Relaxed structures: Pm-3m VRh3(100) on P4/nmm NdSF(001)

1 cell of VRh3(100) on 1 of NdSF(001), with [001] along [100]; the film is strained by +4.3% and +4.3% in the plane and −3.8% along its normal. The learned potential PET-MAD placed the film on the substrate, for up to three pairs of terminations. DFT then relaxed up to 6 Å on each side of the interface, with the rest of the substrate held and the rest of the film rigid, and the same atoms of each slab alone.

The interface (6 F, 6 Nd, 12 Rh, 6 S and 4 V atoms), relaxed in r2SCAN+rVV10:
34
Lattice="3.932 0 0 0 3.932 0 0 0 48" pbc="T T F"
S 1.971 3.931 7.326
Nd 0.006 1.96 8.28
F 1.969 1.962 9.937
F 0.007 3.928 9.939
Nd 1.966 3.93 11.578
S 0 1.966 12.476
S 1.966 0 14.528
Nd 0 1.966 15.379
F 0 0 16.951
F 1.966 1.966 16.951
Nd 1.966 0 18.523
S 0 1.966 19.374
S 1.966 0 21.426
Nd 0 1.966 22.267
F 0.001 0 23.884
F 1.967 1.966 23.886
Nd 1.967 0 25.427
S 0.001 1.966 26.519
Rh 1.967 1.965 27.857
V 0.001 3.932 28.226
Rh 0.001 1.965 29.746
Rh 1.967 3.931 29.773
Rh 1.968 1.965 31.603
V 0.001 0 31.709
Rh 0.001 1.966 33.407
Rh 1.967 3.932 33.407
Rh 1.967 1.966 35.22
V 0.001 3.932 35.22
Rh 3.931 1.964 36.976
Rh 1.963 3.93 36.975
Rh 1.963 1.962 38.788
V 0.016 0.007 38.912
Rh 0.002 1.97 40.473
Rh 1.974 3.929 40.473

The strained slab of Pm-3m VRh3(100) alone (12 Rh and 4 V atoms), relaxed in r2SCAN+rVV10:
16
Lattice="3.932 0 0 0 3.932 0 0 0 25.6" pbc="T T F"
Rh 1.908 1.907 6.561
V 0.073 0.069 6.849
Rh 3.921 1.994 8.346
Rh 1.997 3.92 8.346
Rh 1.967 1.966 10.214
V 0.023 0.019 10.273
Rh 1.971 0.003 11.998
Rh 0.005 1.969 11.998
V 0.005 0.003 13.811
Rh 1.971 1.969 13.811
Rh 1.967 0.002 15.566
Rh 0.003 1.968 15.566
Rh 1.967 1.966 17.379
V 0.02 0.011 17.503
Rh 1.978 0 19.064
Rh 0.006 1.974 19.064

The interface (6 F, 6 Nd, 12 Rh, 6 S and 4 V atoms), relaxed in r2SCAN+rVV10:
34
Lattice="3.932 0 0 0 3.932 0 0 0 48" pbc="T T F"
S 1.971 3.931 7.256
Nd 0.006 1.96 8.21
F 1.969 1.962 9.867
F 0.007 3.928 9.868
Nd 1.966 3.93 11.508
S 0 1.966 12.405
S 1.966 0 14.458
Nd 0 1.966 15.308
F 0 0 16.881
F 1.966 1.966 16.881
Nd 1.966 0 18.453
S 0 1.966 19.304
S 1.966 0 21.356
Nd 0.001 1.967 22.211
F 0.001 0.003 23.806
F 1.967 1.969 23.806
Nd 1.968 0.005 25.371
S 0.002 1.972 26.381
Rh 0.002 0.007 27.863
Rh 1.968 1.973 27.863
Rh 0.001 1.974 29.644
V 1.969 0.007 29.676
Rh 0.002 0.008 31.468
Rh 1.968 1.974 31.468
V 1.968 0.008 33.261
Rh 0.002 1.974 33.261
Rh 0.002 0.008 35.074
Rh 1.968 1.974 35.074
V 1.96 0.009 36.79
Rh 0.004 1.972 36.877
Rh 3.932 0.005 38.718
Rh 1.967 1.97 38.718
V 1.971 0.008 40.259
Rh 3.932 1.967 40.52

The strained slab of Pm-3m VRh3(100) alone (12 Rh and 4 V atoms), relaxed in r2SCAN+rVV10:
16
Lattice="3.932 0 0 0 3.932 0 0 0 25.6" pbc="T T F"
Rh 0.005 0.019 6.533
Rh 1.97 1.985 6.533
V 1.972 0.02 8.078
Rh 0.004 1.985 8.22
Rh 0.004 0.019 10.06
Rh 1.97 1.985 10.06
V 1.97 0.019 11.797
Rh 0.004 1.985 11.797
Rh 0.004 0.019 13.609
Rh 1.97 1.985 13.609
V 1.961 0.021 15.325
Rh 0.006 1.983 15.412
Rh 0.002 0.016 17.253
Rh 1.969 1.981 17.253
V 1.972 0.02 18.794
Rh 0.002 1.979 19.055
